Relaxed point defects in MgZnS2 (P-4m2)

Each is one defect in a periodic cell, named by the atoms that it adds and removes. Nearby atoms may have rearranged, and its site needn't be the most stable one. Unless it was free, the lattice is the bulk crystal's, which may come from another functional.

One interstitial K atom (KMg12S24Zn12, charge +1), relaxed in r2SCAN:
49
Lattice="-3.8998 -7.7996 -5.548 3.8998 -7.7996 5.548 -7.7996 3.8998 5.548" pbc="T T T"
Zn -1.956 -9.719 -2.705
Zn -5.753 -5.834 -2.671
S -1.71 -3.892 -1.573
S -2.012 -11.702 -1.445
S -5.819 -7.804 -1.41
S -1.996 -7.794 -1.377
S -5.545 -3.895 -1.297
K -8.358 -4.026 -0.648
Mg -3.484 -3.901 -0.057
Mg -0.1 -11.748 0.048
Mg -0.037 -7.797 0.037
Mg -7.748 -7.664 0.021
Mg -3.911 -11.705 0.072
Mg -3.921 -7.818 0.114
Mg -6.058 -3.942 1.302
S -0.072 -9.77 1.45
S 0.028 -13.697 1.481
S -4.01 -5.772 1.525
S -0.118 -5.825 1.457
S -3.951 -2.03 1.513
S -0.01 -1.907 1.492
S -3.954 -9.783 1.575
S -7.692 -5.845 1.636
S -7.661 -2.029 1.563
Zn -6.097 -9.765 2.584
Zn 1.9 -9.698 2.731
Zn 1.826 -5.86 2.797
Zn -9.699 -2.02 2.788
Zn -1.936 -1.964 2.845
Zn -1.93 -9.76 2.867
Zn -2.002 -5.815 2.852
Zn -5.826 -1.717 3.002
Zn -5.854 -6.1 3.069
S -2.036 -7.789 4.114
S 1.643 -7.809 4.112
S -5.891 -3.893 4.065
S -5.799 0.222 4.144
S -5.934 -8.046 4.179
S -1.97 -3.887 4.171
Mg -3.951 -7.986 5.54
Mg 3.614 -7.801 5.527
Mg -3.955 -3.88 5.57
Mg -7.717 0.044 5.608
Mg -0.172 -7.781 5.671
S -4.097 -5.968 6.779
S -4.158 -1.832 6.843
S -0.008 -5.819 7.141
Zn -2.178 -5.853 8.109
S -2.899 -3.914 9.068

One interstitial K atom (KMg12S24Zn12, charge -1), loosely relaxed in r2SCAN:
49
Lattice="-3.8998 -7.7996 -5.548 3.8998 -7.7996 5.548 -7.7996 3.8998 5.548" pbc="T T T"
Zn -2.049 -5.885 -2.854
Zn -5.947 -5.743 -2.715
S -2.052 -3.934 -1.632
S -1.919 -11.668 -1.41
S -2.036 -7.725 -1.354
S -6.061 -7.227 -1.007
Mg -4.002 -3.82 -0.156
Mg 0.025 -11.741 0.045
Mg -0.007 -7.763 0.022
Mg -7.913 -4 0.002
Mg -3.859 -11.681 0.078
Mg -0.188 -3.786 0.094
Mg -8.18 -7.493 0.159
Mg -3.993 -7.492 0.17
S -3.881 -9.597 1.35
S -0.124 -13.769 1.419
S -0.031 -9.741 1.423
S -7.921 -2.02 1.415
S -4.103 -1.95 1.428
S 0.136 -5.879 1.5
S -3.719 -5.615 1.611
S -7.455 -5.707 1.693
Zn -2.151 -3.417 1.747
Zn -1.981 -9.653 2.723
Zn -5.806 -9.581 2.674
Zn -5.98 -1.963 2.747
Zn -1.717 -5.854 2.909
Zn -9.357 -5.764 2.935
Zn -5.591 -5.755 2.974
K -0.801 -1.303 2.979
S -5.76 -11.586 3.834
S -2.068 -11.546 4.027
S -6.03 -0.044 4.014
S 2.003 -7.852 4.124
S -1.912 -7.798 4.122
S -5.789 -7.775 4.173
S -5.821 -3.803 4.209
S -1.916 -3.94 4.253
Mg -7.606 -11.699 5.362
Mg -3.849 -7.826 5.603
Mg 0.04 -7.834 5.573
Mg -3.874 -3.774 5.628
S -6.618 2.015 6.469
S -0.015 -5.869 6.991
S -3.923 -5.814 6.962
S -3.903 -1.773 7.008
Zn -5.861 -5.853 8.26
Zn -1.987 -5.887 8.297
Zn -5.769 -1.963 8.377

One interstitial K atom (KMg12S24Zn12, atomic moments summing to 0.6 μB), relaxed in r2SCAN:
49
Lattice="-3.8998 -7.7996 -5.548 3.8998 -7.7996 5.548 -7.7996 3.8998 5.548" pbc="T T T"
Zn -5.859 -5.487 -2.812
Zn -2.001 -9.722 -2.659
S -1.978 -3.954 -1.528
S -1.898 -11.726 -1.433
S -2.033 -7.749 -1.372
S -5.797 -6.593 -0.755
Mg -4.096 -4.16 -0.218
Mg -11.587 -3.955 -0.059
Mg -3.821 -11.699 0.028
Mg -7.724 -3.921 0.005
Mg -7.811 -7.557 0.233
Mg -3.84 -7.561 0.22
S -4.038 -2.112 1.216
S 0.19 -2.036 1.311
S -0.034 -13.711 1.441
S -3.882 -9.662 1.37
S 0.06 -9.731 1.391
S 0.139 -5.89 1.451
S -7.792 -1.956 1.471
S -7.833 -5.672 1.714
S -3.754 -5.683 1.709
Zn -2.057 -3.448 1.693
Zn -1.903 -9.493 2.622
Zn -9.759 -1.994 2.729
Zn -5.808 -1.999 2.736
Zn -5.754 -9.731 2.78
Zn -5.797 -5.816 2.868
Zn -1.723 -5.787 2.897
K -1.979 -0.91 3.013
S -2.038 -11.333 3.932
S -5.751 -11.712 4.045
S -5.787 -7.81 4.131
S 2.038 -7.828 4.073
S -1.901 -7.713 4.1
S -5.676 -0.043 4.078
S -5.785 -3.851 4.154
S -1.867 -3.819 4.17
Mg -7.732 -0.092 5.428
Mg 0.062 -7.868 5.468
Mg -7.78 -3.895 5.504
Mg -7.752 -7.83 5.555
Mg -3.841 -7.802 5.577
Mg -3.833 -3.874 5.59
S 0.062 -5.919 6.975
S -3.844 -5.849 7.023
S -3.792 -1.874 6.998
Zn -5.823 -5.875 8.306
Zn -1.88 -5.887 8.316
Zn -5.731 -1.961 8.316
